Relaxed crystal structures

ScRh3Al2 (P-3m1), relaxed in r2SCAN:
{"group": "P-3m1", "cell": {"a": 4.317, "c": 10.598}, "sites": [["Sc", "2d", "1/3", "2/3", 0.17], ["Rh", "2c", 0, 0, 0.2606], ["Rh", "2d", "1/3", "2/3", 0.4231], ["Rh", "2d", "1/3", "2/3", 0.9151], ["Al", "1a", 0, 0, 0], ["Al", "1b", 0, 0, 0.5], ["Al", "2d", "1/3", "2/3", 0.6629]]}

Er3Co2Ga4 (P-6), relaxed in r2SCAN:
{"group": "P-6", "cell": {"a": 7.242, "c": 3.539}, "sites": [["Er", "3j", 0.0203, 0.4118, 0], ["Co", "1a", 0, 0, 0], ["Co", "1d", "1/3", "2/3", 0.5], ["Ga", "1f", "2/3", "1/3", 0.5], ["Ga", "3k", 0.0059, 0.7486, 0.5]]}

Sc4Ir3 (R-3m), relaxed in r2SCAN:
{"group": "R-3m", "cell": {"a": 4.517, "c": 22.106}, "sites": [["Sc", "6c", 0, 0, 0.1268], ["Sc", "6c", 0, 0, 0.3778], ["Ir", "3a", 0, 0, 0], ["Ir", "6c", 0, 0, 0.2511]]}

Sc4Ir3 (R-3), relaxed in r2SCAN:
{"group": "R-3", "cell": {"a": 12.177, "c": 5.654}, "sites": [["Sc", "3a", 0, 0, 0], ["Sc", "3b", 0, 0, 0.5], ["Sc", "18f", 0.2482, 0.198, 0.827], ["Ir", "18f", 0.232, 0.1848, 0.3208]]}

Sc3ZrIr3 (R-3), no spin, relaxed in r2SCAN:
{"group": "R-3", "cell": {"a": 12.286, "c": 5.608}, "sites": [["Zr", "3a", 0, 0, 0], ["Zr", "3b", 0, 0, 0.5], ["Sc", "18f", 0.2486, 0.1984, 0.83], ["Ir", "18f", 0.2344, 0.187, 0.3241]]}

Dy3Ir7B2 (R-3m), relaxed in r2SCAN:
{"group": "R-3m", "cell": {"a": 5.377, "c": 22.435}, "sites": [["Dy", "3a", 0, 0, 0], ["Dy", "6c", 0, 0, 0.1435], ["Ir", "3b", 0, 0, 0.5], ["Ir", "18h", 0.1665, 0.8335, 0.2639], ["B", "6c", 0, 0, 0.3354]]}
